Relaxed structures: amorphous SiO2/HfO2 with an oxide layer of 50% Ge and 50% Tb

Each slab has the added oxide between SiO2 below and HfO2 above. Learned potentials melted, quenched and relaxed it. DFT then relaxed only its middle, for up to 12 steps.

A slab (Ge4Hf24O110Si24Tb4), relaxed in r2SCAN:
166
Lattice="10.5 0 0 0 10.5 0 0 0 29" pbc="T T F"
O 1.002 2.716 5.189
O 2.278 7.878 5.21
O 2.104 0.169 5.252
O 9.487 4.816 5.306
O 1.642 5.239 5.317
O 3.65 2.209 5.454
O 10.461 9.365 5.513
Si 0.465 4.179 5.731
Si 2.14 1.703 5.803
Si 1.547 9.244 5.793
O 4.192 6.049 5.896
Si 2.596 6.413 5.915
O 9.032 7.354 5.897
O 7.857 9.764 5.859
O 6.905 5.936 5.954
O 5.622 3.816 6.053
O 6.033 1.217 6.226
Si 8.516 5.862 6.167
Si 9.152 8.893 6.325
Si 4.952 2.414 6.402
Si 5.515 5.344 6.569
Si 6.982 0.121 6.928
O 0.287 3.91 7.321
O 2.01 1.713 7.44
O 1.738 9.137 7.396
O 2.138 6.531 7.471
O 8.753 5.523 7.731
O 6.092 9.52 7.758
O 8.085 0.843 7.911
O 4.447 2.524 7.952
O 9.304 9.105 7.96
O 5.449 5.414 8.204
O 3.814 0.083 8.319
Si 2.284 7.912 8.293
Si 9.769 4.477 8.421
Si 3.244 1.565 8.482
O 3.886 8.082 8.541
Si 4.805 9.402 8.729
Si 8.791 10.313 8.987
O 8.941 3.357 9.224
O 0.182 5.304 9.48
O 1.417 7.893 9.623
Si 5.51 5.304 9.844
O 10.154 10.442 9.862
O 2.984 1.816 10.033
O 7.672 10.409 10.201
O 6.843 4.497 10.334
O 5.19 9.342 10.303
O 4.133 4.653 10.408
Si 8.223 3.711 10.647
O 5.644 6.743 10.595
O 5.561 1.522 10.806
Si 0.31 5.179 11.085
Si 1.514 7.854 11.207
Si 7.008 0.969 11.273
Si 4.003 1.571 11.302
O 7.937 2.307 11.375
O 1.685 4.398 11.423
Ge 4.797 8.037 11.393
O 9.335 4.576 11.514
Si 10.402 10.385 11.453
O 0.522 6.689 11.741
O 3.043 7.698 11.692
Si 3.281 4.332 11.78
O 1.149 9.346 11.796
O 0.188 1.413 11.859
O 3.712 0.22 12.053
O 3.696 2.837 12.256
O 9.294 9.714 12.431
O 7.037 0.33 12.785
O 3.672 5.277 13.011
O 5.081 8.246 13.09
Si 0.109 1.898 13.421
Si 8.392 10.412 13.61
O 0.159 3.458 13.688
Tb 2.785 9.85 13.652
O 1.389 1.052 14.029
O 9.235 1.234 14.069
Tb 4.161 6.758 14.351
O 2.288 7.866 14.834
O 8.257 9.386 14.878
O 7.765 4.656 15.098
Tb 9.877 4.655 15.293
O 3.304 10.329 15.754
Ge 6.363 4.592 16.04
O 5.441 6.127 16.021
O 5.933 10 15.998
Ge 1.136 8.108 16.121
Tb 1.713 1.304 16.153
O 5.365 3.203 16.18
O 0.13 6.665 16.172
O 0.522 9.751 16.297
O 0.207 2.949 16.359
Ge 7.493 9.506 16.488
Hf 4.525 10.301 17.334
O 8.426 0.142 17.517
O 3.424 1.689 17.649
O 7.018 8.14 17.633
O 4.204 8.279 17.807
O 6.628 4.747 17.868
O 9.291 4.816 17.856
O 1.548 7.999 17.887
O 1.334 4.797 18.12
O 4.096 4.877 18.078
O 0.845 1.241 18.232
O 5.942 1.16 18.163
Hf 5.059 3.012 18.229
Hf 5.243 6.592 18.171
O 9.483 8.164 18.202
Hf 0.023 3.197 18.304
Hf 10.493 6.42 18.408
Hf 10.335 9.931 18.398
O 8.821 2.73 19.284
O 3.65 10.181 19.34
Hf 7.511 1.017 19.444
Hf 7.869 4.653 19.469
Hf 2.776 8.328 19.509
Hf 2.496 1.342 19.552
Hf 2.713 4.852 19.58
Hf 7.901 8.219 19.561
O 3.693 2.991 19.8
O 9 6.357 19.833
O 6.486 6.531 19.827
O 3.829 6.63 19.754
O 6.412 3.056 19.914
O 9.002 10.077 19.877
O 1.18 3.044 20.015
O 1.274 6.538 20.008
O 6.503 9.808 19.995
O 1.216 9.851 19.95
O 2.363 1.227 21.636
O 7.61 1.223 21.623
O 2.366 4.725 21.642
O 7.613 4.73 21.626
O 2.363 8.22 21.635
O 7.612 8.222 21.63
O 5.083 1.216 21.824
O 10.339 1.226 21.825
O 5.089 4.719 21.832
O 10.34 4.722 21.829
O 5.087 8.216 21.83
O 10.338 8.224 21.823
Hf 0.957 2.974 22.124
Hf 6.2 2.968 22.107
Hf 0.957 6.473 22.12
Hf 6.206 6.469 22.118
Hf 0.955 9.973 22.115
Hf 6.201 9.968 22.113
Hf 3.619 1.215 23.22
Hf 8.866 1.222 23.209
Hf 3.622 4.716 23.226
Hf 8.867 4.722 23.212
Hf 3.619 8.214 23.221
Hf 8.87 8.223 23.212
O 2.327 2.967 23.599
O 4.771 2.962 23.643
O 7.575 2.975 23.575
O 10.015 2.971 23.645
O 2.327 6.475 23.597
O 4.771 6.464 23.648
O 7.576 6.474 23.591
O 10.016 6.475 23.639
O 2.327 9.972 23.587
O 4.77 9.965 23.645
O 7.575 9.979 23.581
O 10.016 9.973 23.638

A slab (Ge4Hf24O110Si24Tb4), relaxed in r2SCAN:
166
Lattice="10.5 0 0 0 10.5 0 0 0 29" pbc="T T F"
O 3.56 4.599 5.171
O 1.228 3.155 5.374
O 6.222 5.467 5.425
O 5.62 2.829 5.498
O 1.014 5.761 5.524
O 0.452 0.403 5.769
Si 5.069 4.354 5.818
Si 2.032 4.522 5.823
O 8.871 6.285 5.839
O 6.392 0.08 5.882
O 6.923 8.059 5.947
O 0.21 8.219 6.029
Si 7.275 6.494 6.18
Si 0.953 1.858 6.335
Si 10.4 6.647 6.325
Si 6.131 1.59 6.449
Si 10.399 9.663 6.702
Si 7.186 9.444 6.761
O 2.431 1.623 6.945
O 8.786 9.761 6.872
O 7.603 1.926 7.009
O 10.278 2.245 7.389
O 4.848 4.446 7.425
O 2.263 4.556 7.435
O 5.017 1.381 7.603
O 8.531 4.134 7.764
O 7.056 6.276 7.772
Si 8.781 2.547 7.896
O 0.083 6.417 7.935
Si 3.51 1.493 8.137
O 0.661 9.747 8.147
O 6.623 9.384 8.296
Si 3.548 4.322 8.394
Si 7.683 5.137 8.703
O 3.064 0.186 8.946
O 3.448 2.837 9.041
O 2.382 8.048 9.222
Si 1.873 9.612 9.267
O 3.439 5.564 9.422
O 8.733 2.191 9.471
Si 10.149 6.634 9.486
O 8.777 5.837 9.693
O 6.602 4.605 9.775
Si 6.371 8.747 9.774
Si 2.392 6.638 10.046
O 6.097 7.158 9.979
O 9.971 8.14 10.077
O 0.927 5.979 10.221
O 5.116 9.435 10.548
O 7.638 9.094 10.642
Si 6.325 5.803 10.847
O 1.527 9.955 10.819
O 9.542 0.204 10.942
Si 8.827 1.648 10.996
Si 9.164 9.123 11.126
O 7.295 1.659 11.541
O 4.97 5.431 11.609
O 2.807 6.939 11.582
O 9.72 2.572 12.02
O 7.428 5.954 12.002
Si 4.884 9.432 12.154
Si 1.974 0.009 12.287
Si 4.095 6.498 12.406
O 3.59 10.327 12.416
O 1.647 1.627 12.482
O 9.219 8.732 12.662
O 4.835 7.902 12.766
O 6.128 10.059 13.004
Ge 6.591 1.287 13.095
Si 0.421 2.489 13.121
O 0.831 4.035 13.531
O 1.335 9.772 13.546
O 5.313 2.281 13.599
O 3.819 5.605 13.736
Ge 7.766 5.749 13.685
O 9.484 5.938 13.696
O 7.912 1.007 14.231
O 7.383 4.152 14.32
Tb 8.296 9.306 14.445
Si 0.148 5.172 14.479
O 7.156 7.241 14.465
O 0.01 1.871 14.577
O 1.212 6.364 14.794
Ge 2.885 6.178 15.102
Tb 5.256 3.636 15.258
Tb 1.231 0.142 15.464
O 3.749 7.621 15.485
Tb 8.533 2.656 15.628
O 10.029 4.578 15.879
Hf 5.675 7.506 15.87
O 3.236 4.802 16.118
O 9.807 9.779 16.146
O 6.195 5.517 16.156
O 6.442 9.356 16.171
O 6.397 2.103 16.347
O 2.822 10.067 16.837
Hf 6.421 0.396 17.548
O 0.8 1.105 17.716
O 8.349 1.342 17.686
O 8.224 3.941 17.72
O 1.251 3.769 17.821
O 1.287 6.317 17.826
O 8.391 6.488 17.849
O 5.13 6.939 17.782
O 4.541 1.363 17.909
O 4.82 4.178 18.025
Hf 10.039 4.996 17.955
Hf 2.874 4.887 18.134
Hf 6.607 5.269 18.109
Hf 9.717 10.392 18.055
Ge 3.441 10.411 18.391
O 7.843 9.42 18.566
O 5.083 9.598 18.692
O 10.282 8.761 19.118
Hf 1.161 2.324 19.289
O 2.822 8.814 19.253
Hf 8.226 2.571 19.387
Hf 4.867 2.671 19.419
Hf 1.297 7.52 19.401
Hf 8.43 7.721 19.38
Hf 4.66 7.805 19.443
O 9.993 3.621 19.522
O 2.961 3.475 19.61
O 6.534 1.246 19.701
O 6.612 3.824 19.696
O 2.864 0.925 19.794
O 3.119 6.307 19.774
O 10.054 6.306 19.849
O 6.558 6.674 19.82
O 9.909 1.072 19.883
O 1.265 2.246 21.503
O 4.768 2.249 21.5
O 8.259 2.252 21.504
O 1.281 7.495 21.496
O 4.775 7.498 21.496
O 8.267 7.5 21.502
O 1.274 4.968 21.695
O 4.774 4.97 21.698
O 8.273 4.973 21.706
O 1.27 10.22 21.692
O 4.774 10.223 21.691
O 8.272 10.222 21.694
Hf 3.022 0.837 21.98
Hf 6.522 0.841 21.983
Hf 10.021 0.836 21.985
Hf 3.025 6.086 21.982
Hf 6.522 6.089 21.988
Hf 10.026 6.083 21.985
Hf 1.271 3.499 23.088
Hf 4.77 3.5 23.088
Hf 8.269 3.501 23.092
Hf 1.276 8.748 23.081
Hf 4.775 8.751 23.08
Hf 8.273 8.752 23.086
O 3.021 2.206 23.455
O 6.515 2.207 23.461
O 10.015 2.204 23.458
O 3.019 4.649 23.514
O 10.025 4.646 23.518
O 6.52 4.651 23.517
O 3.029 7.456 23.453
O 6.519 7.459 23.46
O 10.03 7.454 23.452
O 3.023 9.899 23.506
O 6.525 9.901 23.508
O 10.023 9.895 23.511

A slab (Ge4Hf24O110Si24Tb4), relaxed in r2SCAN:
166
Lattice="10.5 0 0 0 10.5 0 0 0 29" pbc="T T F"
O 8.038 7.598 5.377
O 9.515 9.741 5.4
O 1.297 8.131 5.463
O 1.598 0.231 5.627
O 1.614 5.299 5.58
O 8.597 4.931 5.763
O 2.584 2.646 5.877
O 6.602 9.758 5.856
Si 8.099 9.102 6.007
Si 0.568 9.525 5.96
O 4.185 0.449 6.338
Si 8.619 6.443 6.341
Si 1.216 6.733 6.303
O 0.085 3.268 6.375
Si 1.607 3.85 6.385
Si 2.69 1.112 6.46
O 10.165 6.702 6.743
Si 9.147 3.828 6.838
O 7.977 2.748 7.004
Si 5.559 10.349 6.996
O 2.138 6.81 7.638
O 8.351 9.051 7.619
O 0.426 9.484 7.586
O 6.371 1.012 7.743
O 7.773 6.522 7.714
O 2.039 4.202 7.903
O 2.243 1.185 8.029
O 9.152 0.88 8.204
Si 7.746 1.691 8.2
O 5.19 9.317 8.228
O 9.245 4.48 8.347
Si 9.56 9.828 8.374
Si 2.451 5.575 8.651
Si 8.066 5.465 8.894
O 4.051 5.562 8.896
O 6.657 4.666 8.973
O 5.988 7.091 9.375
Si 2.298 0.924 9.628
Si 5.677 8.619 9.58
O 7.584 2.123 9.735
Si 5.461 5.595 9.692
O 9.602 9.459 9.948
O 1.607 5.913 9.966
O 7.013 9.252 10.205
O 2.052 9.863 10.174
O 3.81 0.915 10.341
O 8.545 6.042 10.32
O 1.306 1.892 10.458
O 4.484 8.771 10.673
Si 8.378 9.539 10.993
Si 3.454 9.949 11.034
Si 7.915 2.164 11.327
O 5.395 5.504 11.292
O 10.402 4.648 11.525
Si 1.128 5.693 11.462
O 9.539 2.228 11.634
O 7.794 3.856 11.631
Si 8.848 5.016 11.561
O 8.044 0.407 11.758
Si 0.537 1.749 11.917
O 6.391 1.971 12.114
O 0.47 7.064 12.078
O 8.627 8.512 12.242
O 2.353 5.074 12.289
O 3.888 2.868 12.607
O 0.626 0.362 12.69
O 3.413 9.988 12.679
O 8.572 6.058 12.849
Si 9.608 7.391 12.891
O 1.314 2.755 13.032
Si 2.613 3.725 13.148
Tb 6.192 6.211 13.127
Si 5.399 2.72 13.156
O 5.613 8.39 13.356
Tb 6.764 0.056 13.676
O 5.812 4.178 13.749
Ge 3.975 8.758 13.832
O 2.867 7.44 14
O 9.961 7.73 14.401
O 5.676 1.793 14.469
O 2.954 4.326 14.631
O 8.71 0.331 14.689
O 8.331 3.258 14.685
Tb 1.2 0.643 14.78
Hf 1.425 7.475 15.403
O 3.878 9.491 15.44
O 2.873 1.721 15.477
Ge 8.806 1.837 15.607
Hf 6.676 3.826 15.618
O 6.356 5.828 15.682
O 6.615 9.434 15.687
O 0.751 9.297 15.923
O 10.477 2.032 16.014
Ge 3.229 3.277 16.006
O 0.722 5.812 15.957
Tb 8.76 8.852 16.085
O 4.879 3.363 16.648
O 7.448 1.958 16.741
Ge 5.183 9.444 16.683
O 2.293 3.869 17.413
O 2.113 7.545 17.421
O 9.276 10.385 17.492
O 7.562 7.615 17.573
O 5.152 0.323 17.708
O 7.087 4.291 17.712
O 10.065 7.673 17.709
O 4.857 8.039 17.728
O 1.521 0.67 17.772
O 10.021 4.159 17.76
Hf 6.192 6.21 17.77
Hf 0.721 2.418 18.036
Hf 0.557 5.885 17.956
Hf 5.845 2.095 18.111
Hf 0.802 9.414 18.112
O 4.449 5.752 18.781
Hf 3.29 7.515 19.106
Hf 8.564 4.106 19.191
Hf 8.607 0.419 19.32
O 9.66 2.22 19.262
Hf 3.283 4.091 19.324
Hf 8.633 7.698 19.311
O 4.587 2.728 19.392
O 9.659 5.875 19.478
O 7.219 2.216 19.599
O 1.972 5.915 19.553
O 7.158 5.999 19.633
O 2.143 9.074 19.586
O 1.782 2.779 19.695
O 7.317 9.386 19.696
O 9.944 9.387 19.689
O 3.153 0.633 21.353
O 8.403 0.633 21.357
O 3.15 4.133 21.355
O 8.402 4.132 21.359
O 3.153 7.633 21.352
O 8.404 7.631 21.357
O 0.624 0.633 21.546
O 5.875 0.633 21.549
O 0.623 4.133 21.55
O 5.873 4.131 21.549
O 0.624 7.633 21.549
O 5.877 7.632 21.548
Hf 1.739 2.384 21.836
Hf 6.99 2.383 21.842
Hf 1.738 5.884 21.836
Hf 6.989 5.881 21.84
Hf 1.74 9.383 21.834
Hf 6.991 9.382 21.839
Hf 4.403 0.631 22.939
Hf 9.655 0.631 22.94
Hf 4.402 4.13 22.94
Hf 9.653 4.132 22.943
Hf 4.403 7.631 22.936
Hf 9.654 7.632 22.942
O 3.107 2.384 23.311
O 8.359 2.385 23.317
O 3.106 5.887 23.31
O 8.357 5.884 23.315
O 3.108 9.386 23.309
O 8.358 9.385 23.314
O 0.301 2.381 23.363
O 5.55 2.382 23.366
O 0.3 5.883 23.364
O 5.548 5.88 23.362
O 0.301 9.383 23.362
O 5.55 9.381 23.362

A slab (Ge4Hf24O110Si24Tb4), relaxed in r2SCAN:
166
Lattice="10.5 0 0 0 10.5 0 0 0 29" pbc="T T F"
O 3.55 8.438 5.106
O 6.117 7.909 5.168
O 8.722 7.001 5.339
O 0.806 8.001 5.301
O 2.307 5.9 5.548
Si 2.321 7.546 5.728
O 5.354 0.035 5.765
O 6.654 5.325 5.808
Si 4.986 8.916 5.793
Si 7.18 6.887 5.898
O 6.625 2.439 6.17
Si 10.06 7.42 6.205
O 7.717 10.283 6.634
Si 6.469 0.862 6.69
O 0.992 3.598 6.741
Si 6.401 3.985 6.751
Si 1.484 5.181 6.796
O 0.138 6.085 6.966
O 4.889 4.062 7.321
O 2.421 7.739 7.343
O 9.618 8.591 7.257
O 7.299 7.582 7.384
O 4.834 8.659 7.399
Si 8.091 9.01 7.621
O 7.447 4.266 7.95
O 2.571 5.163 8.022
Si 1.266 2.675 8.076
O 0.709 1.144 8.189
Si 3.432 8.661 8.193
O 2.777 10.134 8.186
O 6.251 1.048 8.315
O 2.889 2.609 8.267
Si 3.678 4.028 8.387
Si 1.594 0.167 9.133
O 7.753 9.533 9.123
O 0.629 3.544 9.294
Si 7.464 4.858 9.446
O 6.338 6.071 9.42
Si 6.763 0.241 9.631
O 3.601 7.979 9.673
O 0.767 9.405 9.712
O 4.179 4.329 9.872
O 8.995 5.007 9.862
O 2.105 0.975 10.44
O 5.416 10.2 10.362
Si 10.177 4.072 10.469
Si 5.4 5.2 10.466
O 7.578 1.244 10.602
O 6.634 4.134 10.714
O 9.614 2.757 11.215
Si 3.705 7.461 11.2
Si 0.24 9.328 11.244
O 0.446 5.096 11.47
O 4.72 6.229 11.485
O 10.3 7.798 11.502
O 9.646 10.479 11.451
Si 8.819 1.394 11.637
O 2.267 7.03 11.814
Si 5.035 10.085 11.948
Si 2.262 0.76 12.047
Si 0.695 6.551 12.124
O 4.232 8.644 12.183
O 1.505 9.73 12.296
O 3.844 0.625 12.373
O 6.374 10.18 12.761
O 1.504 1.84 12.906
O 8.598 1.52 13.222
O 0.604 6.638 13.706
O 7.031 6.929 14.087
Tb 2.168 8.171 14.163
Tb 0.109 2.071 14.504
Tb 7.629 10.398 14.466
O 4.037 6.901 14.632
Ge 5.674 7.601 14.861
O 9.933 0.007 14.965
O 5.629 9.391 15.158
O 9.134 3.601 15.398
O 3.101 9.477 15.531
O 3.839 3.675 15.682
Tb 8.217 6.123 15.935
O 7.08 1.399 16.011
O 1.731 1.771 16.013
O 8.495 8.434 15.977
O 4.382 1.175 16.071
O 0.829 8.147 16.135
Si 4.433 10.063 16.123
Ge 9.994 9.28 16.197
Si 3.244 2.327 16.309
Hf 3.688 5.619 16.273
Ge 7.863 2.936 16.372
O 1.825 5.143 16.503
O 6.016 7.111 16.524
O 6.981 4.402 16.793
O 3.235 7.241 17.548
O 5.098 9.789 17.643
O 9.743 5.796 17.654
O 10.357 10.083 17.746
O 8.248 2.297 17.988
O 3.026 2.43 17.96
O 4.683 5.287 17.959
Hf 1.486 8.076 18.147
O 0.254 2.781 18.195
Hf 0.882 4.69 18.176
O 7.638 9.767 18.188
O 2.459 9.89 18.158
Hf 6.446 8.11 18.309
Hf 6.556 1.033 18.37
Hf 1.315 1.094 18.402
O 5.718 2.885 18.443
O 7.253 6.242 18.455
Ge 6.28 4.606 18.671
O 1.597 6.281 19.07
O 10.17 8.01 19.314
Hf 3.612 6.21 19.562
Hf 9.013 6.241 19.568
O 4.993 7.966 19.605
Hf 9.111 9.747 19.611
Hf 3.829 9.751 19.634
Hf 9.27 2.738 19.69
Hf 4.052 2.837 19.719
O 5.066 0.876 19.75
O 10.341 0.913 19.867
O 2.56 4.285 19.929
O 7.697 4.316 19.888
O 10.164 4.577 19.943
O 7.745 1.037 20.067
O 2.52 1.079 20.085
O 5.107 4.659 20.147
O 7.753 8.071 20.074
O 2.516 8.189 20.103
O 3.616 2.765 21.733
O 8.865 2.763 21.732
O 3.616 6.254 21.732
O 8.865 6.259 21.731
O 3.619 9.755 21.727
O 8.871 9.757 21.731
O 1.086 2.758 21.922
O 6.336 2.76 21.926
O 1.087 6.257 21.923
O 6.337 6.257 21.928
O 1.091 9.758 21.93
O 6.342 9.756 21.92
Hf 2.203 1.009 22.212
Hf 7.454 1.01 22.208
Hf 2.206 4.509 22.214
Hf 7.455 4.508 22.214
Hf 2.206 8.007 22.21
Hf 7.457 8.007 22.213
Hf 4.868 2.758 23.319
Hf 10.117 2.758 23.317
Hf 4.868 6.256 23.32
Hf 10.119 6.257 23.317
Hf 4.871 9.755 23.312
Hf 10.118 9.757 23.319
O 0.762 1.009 23.741
O 3.571 1.01 23.683
O 6.013 1.005 23.733
O 8.819 1.012 23.684
O 0.766 4.505 23.74
O 3.572 4.515 23.692
O 6.016 4.504 23.744
O 8.823 4.515 23.69
O 0.768 8.005 23.74
O 3.575 8.008 23.682
O 6.018 8.009 23.74
O 8.825 8.01 23.689

A slab (Ge4Hf24O110Si24Tb4), relaxed in r2SCAN:
166
Lattice="10.5 0 0 0 10.5 0 0 0 29" pbc="T T F"
O 10.174 3.996 5.122
O 0.719 6.55 5.19
O 10.313 9.225 5.283
O 7.575 3.194 5.424
O 9.475 1.37 5.513
O 2.319 4.42 5.501
O 6.128 1.006 5.6
Si 9.132 2.937 5.831
O 4.923 3.544 5.775
Si 0.816 5 5.755
Si 0.765 8.012 5.894
O 4.152 6.164 6.043
O 2.261 8.677 5.954
Si 6.217 2.586 6.101
Si 10.264 0.127 6.167
O 5.412 8.695 6.177
Si 3.755 4.588 6.274
O 3.888 0.28 6.354
O 1.303 0.606 6.383
Si 5.433 10.312 6.495
Si 2.505 10.096 6.756
Si 4.936 7.294 6.919
O 9.269 3.171 7.435
O 0.504 5.069 7.352
O 6.242 6.45 7.367
O 0.287 7.834 7.438
O 9.679 10.195 7.63
O 6.409 2.52 7.726
O 3.454 4.271 7.837
O 8.171 8.088 7.788
O 6.099 10.469 7.977
Si 9.75 4.507 8.22
O 4.032 7.667 8.223
Si 9.619 8.668 8.188
O 8.523 5.543 8.346
O 2.544 9.824 8.348
Si 7.463 6.754 8.359
Si 6.594 1.3 8.788
O 8.172 1.083 9.025
Si 2.9 4.104 9.328
Si 3.357 8.733 9.275
O 1.938 2.795 9.547
O 10.09 3.914 9.689
O 2.013 5.405 9.672
O 9.53 9.22 9.778
O 6.908 6.944 9.851
Si 9.092 0.293 10.076
O 5.904 1.495 10.199
O 2.448 7.876 10.269
O 4.328 9.53 10.328
Si 0.544 2.814 10.415
O 4.153 4.057 10.356
O 10.347 1.274 10.474
Si 1.972 6.46 10.899
O 8.095 0.405 11.421
O 0.568 6.673 11.546
Si 6.738 6.844 11.477
Si 6.646 1.227 11.62
Si 4.364 4.767 11.807
O 5.734 5.593 11.819
O 5.931 8.19 11.907
Si 4.859 9.353 11.861
O 0.751 3.122 11.97
O 3.024 5.765 12.019
O 8.099 6.807 12.256
O 5.566 0.248 12.406
O 6.826 2.558 12.438
O 3.674 9.023 12.925
O 4.153 3.709 13.021
Tb 9.793 1.153 13.099
Tb 9.917 7.534 13.083
O 10.142 9.677 13.191
Tb 1.934 3.972 13.67
O 0.369 5.523 14.132
O 1.106 1.841 14.253
Tb 5.65 2.359 14.253
O 7.88 1.216 14.38
Ge 3.261 9.004 14.604
O 1.762 8.093 14.815
O 3.197 0.19 15.071
O 7.411 8.948 15.239
O 8.862 6.578 15.296
Si 2.123 1.401 15.416
O 3.115 2.717 15.448
O 2.848 5.341 15.63
Si 10.18 5.611 15.564
Ge 7.588 0.153 15.697
O 5.671 3.855 15.775
O 4.054 7.915 15.809
Ge 2.394 6.972 16.096
O 6.001 0.821 16.23
O 10.127 4.184 16.295
Ge 7.899 7.66 16.309
O 0.56 6.624 16.542
Hf 4.098 4.091 16.732
O 8.916 0.137 16.803
O 1.319 1.053 16.763
O 6.613 6.734 16.972
O 8.839 8.269 17.723
O 4.024 2.329 17.949
O 2.36 7.333 17.887
Hf 5.1 0.513 18.034
Hf 10.317 0.669 18.048
Hf 5.161 7.628 18.043
O 3.913 9.387 18.049
O 9.002 2.37 18.05
O 4.359 5.69 18.052
O 6.413 9.332 18.057
Hf 10.338 3.878 18.273
O 9.438 5.72 18.364
O 1.798 4.407 18.549
Hf 0.142 7.431 18.455
O 0.773 9.45 18.674
O 0.836 2.12 19.146
O 6.788 4.085 19.296
O 6.372 0.998 19.442
Hf 2.757 2.429 19.543
Hf 2.882 5.82 19.523
Hf 2.588 9.056 19.541
Hf 7.846 9.104 19.472
Hf 7.762 2.394 19.609
Hf 7.827 5.715 19.606
O 6.623 7.343 19.584
O 9.039 0.336 19.859
O 3.504 0.525 19.933
O 1.392 7.254 20.033
O 4.018 7.571 19.985
O 9.253 3.976 20.111
O 9.182 7.606 20.08
O 3.787 4.045 20.151
O 2.728 2.261 21.688
O 7.978 2.264 21.692
O 2.719 5.747 21.691
O 7.969 5.748 21.692
O 2.726 9.251 21.689
O 7.978 9.251 21.691
O 0.002 2.253 21.882
O 5.253 2.257 21.885
O 10.495 5.75 21.887
O 5.245 5.756 21.892
O 0.002 9.248 21.879
O 5.248 9.252 21.886
Hf 4.137 0.506 22.174
Hf 9.389 0.5 22.172
Hf 4.132 4.004 22.177
Hf 9.379 4 22.178
Hf 4.132 7.503 22.178
Hf 9.383 7.499 22.175
Hf 1.469 2.252 23.27
Hf 6.72 2.256 23.275
Hf 1.464 5.748 23.274
Hf 6.715 5.753 23.278
Hf 1.468 9.248 23.27
Hf 6.718 9.253 23.272
O 2.76 0.504 23.639
O 8.011 0.505 23.639
O 2.756 4.002 23.648
O 2.756 7.501 23.645
O 8.008 7.501 23.643
O 0.321 0.498 23.697
O 5.572 0.504 23.7
O 0.314 4 23.704
O 5.564 4.004 23.706
O 8.005 4.004 23.653
O 0.317 7.501 23.703
O 5.567 7.508 23.708
